Relaxed point defects in Cu2SbLiS4 (I-4)

Each is one defect in a periodic cell, named by the atoms that it adds and removes. Nearby atoms may have rearranged, and its site needn't be the most stable one. Unless it was free, the lattice is the bulk crystal's, which may come from another functional.

Sb in place of one Cu atom (Cu11Li6S24Sb7, charge +2), loosely relaxed in r2SCAN:
48
Lattice="2.7009 -8.1028 -5.4689 2.7009 8.1028 -5.4689 8.1028 -2.7009 5.4689" pbc="T T T"
Sb 5.506 0.106 -10.672
Cu 5.353 -2.805 -8.171
S 4.062 -1.447 -6.911
S 6.747 1.435 -6.918
S 6.779 -3.972 -6.831
S 9.449 -1.456 -6.845
S 4.075 3.946 -6.813
Cu 8.095 -2.688 -5.472
Sb 5.422 -0.021 -5.517
Cu 2.712 2.655 -5.477
Sb 5.463 -5.359 -5.436
S 6.843 -6.767 -4.089
S 3.924 -4.057 -4.13
S 9.336 -4.062 -4.095
S 6.847 -1.332 -4.106
S 3.997 1.313 -4.115
S 9.26 1.436 -4.063
S 6.963 3.97 -4.046
S 11.887 -1.094 -3.92
S 4.252 6.398 -3.917
Cu 2.7 -5.376 -2.757
Li 5.388 -2.669 -2.789
Cu 2.744 -0.093 -2.827
Li 5.394 2.697 -2.76
Li 5.455 -8.111 -2.707
Cu 8.08 -5.398 -2.744
Li 10.68 -2.75 -2.653
Cu 8.069 0.011 -2.731
S 1.456 1.32 -1.565
S 9.427 -6.633 -1.375
S 6.728 -4.117 -1.44
S 4.07 -1.247 -1.386
S 9.418 -1.241 -1.375
S 6.747 1.273 -1.399
S 9.472 4.18 -1.368
Sb 7.924 -7.95 -0.054
Cu 5.404 -5.398 -0.106
Cu 10.803 -5.362 -0.043
Sb 2.892 -2.869 -0.045
Sb 8.079 -2.708 -0.031
Cu 5.416 0.006 -0.028
Sb 8.049 2.64 0.053
S 9.514 -4.063 1.349
S 6.669 -1.339 1.363
S 9.552 1.316 1.369
Li 8.144 -5.424 2.727
Cu 5.427 -2.644 2.723
Li 8.03 0.055 2.7

One interstitial Li atom (Cu32Li17S64Sb16, charge +1), relaxed in r2SCAN:
129
Lattice="10.8037 10.8037 0 -10.8037 10.8037 0 0 10.8037 10.9378" pbc="T T T"
Sb 2.712 2.73 0.003
Cu -5.427 10.772 0.001
Li -2.696 16.218 0.036
Sb 2.697 18.905 0
S -4.095 14.813 1.327
S -1.311 17.616 1.334
S 1.255 4.057 1.378
S -1.267 6.755 1.379
S 4.144 6.765 1.388
S -4.146 9.433 1.376
S 1.276 9.423 1.385
S 6.603 9.532 1.42
S -1.217 12.077 1.421
S -6.65 12.169 1.374
S 4.11 12.191 1.387
S 9.535 12.178 1.378
S 1.245 14.847 1.384
S 6.656 14.859 1.377
S 4.132 17.558 1.381
S 1.242 20.255 1.368
Cu 0.002 2.717 2.733
Cu 0.002 8.094 2.731
Cu 5.387 8.135 2.745
Li -8.098 10.796 2.721
Li 2.702 10.793 2.726
Cu -5.4 13.517 2.737
Cu 0.012 13.489 2.744
Cu 5.397 13.528 2.729
Li -8.103 16.199 2.734
Li 2.705 16.192 2.734
Li 8.105 16.194 2.733
Cu 0.008 18.921 2.743
Cu 5.399 18.905 2.733
Li -2.705 10.743 2.762
Li 8.109 10.841 2.761
Li -2.694 16.201 2.837
S 1.355 6.842 4.088
S -1.324 9.342 4.101
S 4.05 9.374 4.099
S -4.034 12.247 4.068
S 1.37 12.239 4.084
S 6.742 12.271 4.089
S -6.737 14.769 4.083
S -1.317 14.759 4.097
S 4.064 14.77 4.098
S 9.465 14.765 4.094
S 1.357 17.649 4.07
S 6.762 17.65 4.08
S -4.068 17.658 4.086
S -1.348 20.173 4.087
S 4.066 20.168 4.083
S 1.357 23.053 4.071
Sb 0.01 5.405 5.459
Cu -2.702 8.11 5.472
Cu 2.694 8.121 5.47
Sb -5.407 10.826 5.455
Sb 0.001 10.821 5.46
Sb 5.407 10.819 5.466
Cu -8.1 13.517 5.456
Cu -2.709 13.528 5.457
Cu 2.705 13.519 5.469
Cu 8.101 13.524 5.472
Sb -5.415 16.221 5.474
Sb 0.015 16.222 5.472
Sb 5.402 16.23 5.459
Cu -2.696 18.913 5.46
Cu 2.698 18.924 5.456
Sb 0.014 21.62 5.456
S 1.433 9.474 6.848
S 3.956 12.147 6.844
S -1.433 12.185 6.828
S -3.97 14.872 6.842
S 1.441 14.863 6.846
S -1.446 17.549 6.841
S -6.855 17.559 6.846
S 3.952 17.56 6.839
S 9.369 17.551 6.846
S -3.981 20.237 6.836
S 1.436 20.262 6.847
S 6.841 20.283 6.837
S -1.449 22.942 6.837
S 3.954 22.962 6.842
S 1.438 25.661 6.844
S 6.826 14.866 6.853
Li 0.007 8.099 8.187
Cu 2.704 10.811 8.199
Cu -2.706 10.862 8.164
Li -5.406 13.506 8.196
Li 0.01 13.505 8.204
Cu -8.101 16.206 8.193
Cu -2.7 16.213 8.197
Cu 2.704 16.217 8.193
Cu 8.102 16.213 8.179
Li -5.405 18.885 8.208
Li 0.01 18.882 8.196
Li 5.385 18.922 8.168
Cu -2.688 21.561 8.166
Cu 2.702 21.616 8.193
Li -5.398 24.284 8.192
Li 0.017 24.28 8.175
S 4.068 14.945 9.526
S -1.344 14.953 9.544
S -6.768 20.33 9.545
S -1.334 20.328 9.546
S 4.059 20.359 9.55
S 9.502 20.443 9.494
S -4.067 22.769 9.519
S 4.053 25.761 9.549
S 1.359 28.271 9.539
S 1.389 12.086 9.555
S -4.037 17.46 9.558
S 1.37 17.455 9.56
S 6.791 17.536 9.578
S 1.359 22.86 9.56
S 6.758 22.885 9.556
S -1.374 25.693 9.575
Cu 0.024 10.861 10.933
Sb -2.702 13.536 10.931
Cu -5.402 16.221 10.934
Cu -0.003 16.218 10.933
Cu 5.357 16.222 10.924
Sb -2.695 18.902 10.931
Sb 2.708 18.91 10.922
Sb 8.102 19.134 10.927
Cu 0.032 21.571 10.932
Cu 5.37 21.668 10.932
Sb -2.689 24.111 10.932
Sb 2.697 24.332 10.919
Cu 0.048 27.024 10.931

One Li vacancy (Cu32Li15S64Sb16, charge -1), relaxed in r2SCAN:
127
Lattice="10.8037 10.8037 0 -10.8037 10.8037 0 0 10.8037 10.9378" pbc="T T T"
Sb 2.704 2.711 0.004
Cu -0.005 5.414 0.004
Sb 2.696 8.122 0.001
Cu -5.396 10.823 0.001
Cu 5.386 10.816 -0.001
Cu 10.799 10.81 0.004
Sb 8.098 13.511 0.006
Cu -5.394 16.211 0.001
Cu 5.386 16.206 0
S 1.247 4.04 1.384
S -1.273 6.762 1.385
S 4.133 6.756 1.38
S -4.149 9.443 1.378
S 6.654 9.445 1.373
S 1.24 9.462 1.368
S -6.676 12.155 1.389
S -1.281 12.166 1.371
S 4.129 12.161 1.388
S 9.538 12.162 1.388
S -4.146 14.844 1.381
S 1.264 14.842 1.36
S 6.658 14.854 1.384
S -1.26 17.541 1.369
S 4.128 17.565 1.383
S 1.254 20.245 1.38
Cu 0.001 8.111 2.736
Cu 5.4 8.105 2.736
Li -2.703 10.8 2.725
Li 2.701 10.789 2.732
Cu -5.411 13.512 2.737
Cu -0.001 13.508 2.713
Cu 5.407 13.506 2.736
Li -8.107 16.192 2.742
Li -2.704 16.188 2.733
Li 2.7 16.179 2.725
Li 8.112 16.192 2.749
Cu -0.005 18.901 2.733
Cu 5.398 18.909 2.736
Li -2.701 21.59 2.74
Li 2.689 21.593 2.749
Cu -0.002 24.311 2.758
S 1.349 6.838 4.084
S -1.345 9.364 4.092
S 4.061 9.356 4.1
S -4.053 12.243 4.082
S 1.351 12.25 4.078
S 6.77 12.254 4.095
S -6.764 14.745 4.111
S -1.336 14.754 4.091
S 4.069 14.763 4.098
S 9.469 14.77 4.111
S -4.05 17.645 4.09
S 1.359 17.641 4.079
S 6.75 17.643 4.086
S -1.339 20.161 4.091
S 4.064 20.164 4.098
S 1.345 23.037 4.102
Cu -2.697 8.103 5.471
Cu 2.693 8.102 5.472
Sb 0.001 10.814 5.462
Sb 5.414 10.816 5.468
Cu -2.709 13.514 5.467
Cu 2.698 13.514 5.468
Sb -5.42 16.211 5.468
Sb -0.003 16.22 5.463
Sb 5.419 16.205 5.486
Cu -2.704 18.926 5.473
Cu 2.688 18.926 5.472
Sb -0.039 21.647 5.503
Sb 5.384 21.63 5.483
Cu -2.654 24.278 5.51
Cu 2.64 24.354 5.517
Sb 0.036 26.984 5.506
S -1.449 12.149 6.849
S 3.957 12.149 6.848
S 9.36 17.532 6.842
S 3.954 17.554 6.845
S 6.831 20.259 6.848
S 1.428 9.457 6.855
S -3.978 14.86 6.851
S 1.43 14.862 6.852
S 6.857 14.854 6.86
S -6.866 17.534 6.862
S -1.45 17.553 6.852
S -3.96 20.277 6.864
S 1.423 20.277 6.851
S -1.352 23.021 6.917
S 3.928 22.955 6.86
S 1.326 25.592 6.93
Li -0.001 13.491 8.207
Cu -2.708 16.21 8.205
Cu 2.703 16.211 8.203
Li -5.404 18.893 8.201
Li 0.002 18.908 8.205
Li 5.402 18.892 8.212
Cu -8.101 21.607 8.205
Cu 8.099 21.605 8.202
Cu -2.662 21.66 8.168
Cu 2.651 21.651 8.243
Li -5.387 24.289 8.208
Li 5.383 24.3 8.209
Cu -2.651 26.966 8.24
Cu 2.652 26.963 8.167
Li -0.006 29.679 8.202
S -1.347 20.369 9.547
S 4.039 20.357 9.544
S 1.294 22.959 9.498
S -1.273 25.645 9.476
S 1.361 12.057 9.564
S -1.35 14.944 9.554
S 4.058 14.944 9.55
S 6.779 17.444 9.55
S -4.047 17.459 9.569
S 1.36 17.463 9.564
S -6.747 20.346 9.559
S 9.456 20.342 9.553
S -4.025 22.869 9.568
S 6.759 22.862 9.559
S 4.034 25.743 9.56
S 1.355 28.24 9.556
Sb -2.694 18.929 10.924
Cu 0.028 21.669 10.9
Sb 2.67 24.279 10.902
Sb -2.665 24.355 10.899
Cu -0.045 26.965 10.893
Sb -2.698 29.704 10.936
Sb 2.689 29.702 10.923
